Relaxed surfaces of N3Hf2H2 (R-3m)

Miller indices refer to the conventional cell with roughly a = 3.2 Å, c = 23.1 Å. A slab's termination, or an adsorbate's site, needn't be the most stable one. Unless it was free, the lattice is the bulk crystal's, which may come from another functional.

A (0001) slab (4 H, 4 Hf and 6 N atoms), relaxed in r2SCAN+D4:
14
Lattice="3.2584 0 0 -1.6292 2.8218 0 0 0 29.5498" pbc="T T F"
H 0 0 7.5
N 0 0 8.515
Hf 1.629 0.941 9.597
N 0 1.881 10.911
Hf 0 0 12.225
N 1.629 0.941 13.309
H 1.629 0.941 14.326
H 0 1.881 15.224
N 0 1.881 16.241
Hf 0 0 17.325
N 1.629 0.941 18.638
Hf 0 1.881 19.953
N 0 0 21.035
H 0 0 22.05
